Relaxed crystal structures

CsVF4 (P4/mmm), relaxed in HSE06:
{"group": "P4/mmm", "cell": {"a": 3.947, "c": 6.675}, "sites": [["Cs", "1a", 0, 0, 0], ["V", "1d", 0.5, 0.5, 0.5], ["F", "2e", 0, 0.5, 0.5], ["F", "2h", 0.5, 0.5, 0.2175]]}

KVF4 (Cmcm), relaxed in r2SCAN+U:
{"group": "Cmcm", "cell": {"a": 3.915, "b": 12.115, "c": 7.724}, "sites": [["K", "4c", 0, 0.2682, 0.25], ["V", "4a", 0, 0, 0], ["F", "4b", 0.5, 0, 0], ["F", "4c", 0, 0.0415, 0.25], ["F", "8f", 0, 0.1519, 0.9476]]}

Cs6V2Br5F7 (P4mm), relaxed in r2SCAN+U:
{"group": "P4mm", "cell": {"a": 4.058, "c": 32.02}, "sites": [["V", "1a", 0, 0, 0], ["F", "2c", 0.5, 0, -0.0005], ["F", "1a", 0, 0, 0.0583], ["F", "1a", 0, 0, 0.9413], ["Cs", "1b", 0.5, 0.5, 0.0982], ["Br", "1a", 0, 0, 0.1684], ["Cs", "1b", 0.5, 0.5, 0.2399], ["Br", "1a", 0, 0, 0.3091], ["Cs", "1b", 0.5, 0.5, 0.3818], ["F", "1a", 0, 0, 0.4178], ["V", "1a", 0, 0, 0.476], ["F", "2c", 0.5, 0, 0.4737], ["Br", "1a", 0, 0, 0.5548], ["Cs", "1b", 0.5, 0.5, 0.6224], ["Br", "1a", 0, 0, 0.6913], ["Cs", "1b", 0.5, 0.5, 0.7627], ["Br", "1a", 0, 0, 0.8319], ["Cs", "1b", 0.5, 0.5, 0.9046]]}

Cs6V2Br5F7 (Amm2), relaxed in r2SCAN+U:
{"group": "Amm2", "cell": {"a": 12.093, "b": 9.451, "c": 10.742}, "sites": [["V", "2a", 0, 0, 0.03], ["V", "2b", 0.5, 0, 0.5], ["Cs", "2a", 0, 0, 0.4793], ["Cs", "2b", 0.5, 0, 0.0668], ["Cs", "8f", 0.2309, 0.2696, 0.2642], ["Br", "4c", 0.2173, 0, 0.0298], ["Br", "4c", 0.2809, 0, 0.4974], ["Br", "2b", 0.5, 0, 0.7468], ["F", "4d", 0, 0.2025, 0.0335], ["F", "2a", 0, 0, 0.2099], ["F", "2a", 0, 0, 0.8512], ["F", "4e", 0.5, 0.198, 0.513], ["F", "2b", 0.5, 0, 0.3272]]}
